Relaxed point defects in HfY2N3 (P-3m1)

Each is one defect in a periodic cell, named by the atoms that it adds and removes. Nearby atoms may have rearranged, and its site needn't be the most stable one. Unless it was free, the lattice is the bulk crystal's, which may come from another functional.

O in place of one N atom (Hf9N26OY18), relaxed in r2SCAN:
54
Lattice="10.0382 0 0 -5.0191 8.6933 0 5.0191 2.8978 8.3039" pbc="T T T"
Hf 3.349 0.005 0
Hf 6.689 0.005 0
Hf 1.678 2.898 0
Hf 5.019 2.898 0
Hf 8.36 2.898 0
Hf 0 5.796 0.011
Hf 3.349 5.791 0
Hf 6.689 5.791 0
N 1.667 0.962 1.227
N 5.019 0.965 1.22
N 8.371 0.962 1.227
N 0 3.855 1.232
N 3.345 3.864 1.22
N 6.693 3.864 1.22
N -1.68 6.766 1.232
N 1.68 6.766 1.232
N 5.019 6.768 1.227
Y 3.346 1.932 2.744
Y 6.692 1.932 2.744
Y 10.038 1.956 2.718
Y 1.672 4.83 2.748
Y 5.019 4.829 2.744
Y 8.366 4.83 2.748
Y 0 7.726 2.748
Y 3.325 7.715 2.718
Y 6.713 7.715 2.718
N 5.019 2.898 4.152
N 8.376 2.879 4.152
N 11.7 2.879 4.152
N 0 5.796 4.152
N 3.357 5.814 4.152
N 6.681 5.814 4.152
N 1.694 8.693 4.152
O 5.019 8.693 4.152
N 8.344 8.693 4.152
Y 3.347 3.863 5.556
Y 6.691 3.863 5.556
Y 10.038 3.864 5.56
Y 5.019 6.737 5.585
Y 1.673 6.761 5.56
Y 8.365 6.761 5.56
Y 0 9.66 5.556
Y 3.325 9.671 5.585
Y 6.713 9.671 5.585
N 5.019 4.838 7.072
N 8.364 4.829 7.084
N 11.712 4.829 7.084
N 3.352 7.731 7.076
N 6.686 7.731 7.076
N 10.038 7.728 7.084
N 1.68 10.621 7.072
N 5.019 10.618 7.076
N 8.358 10.621 7.072
Hf 5.019 2.898 8.293
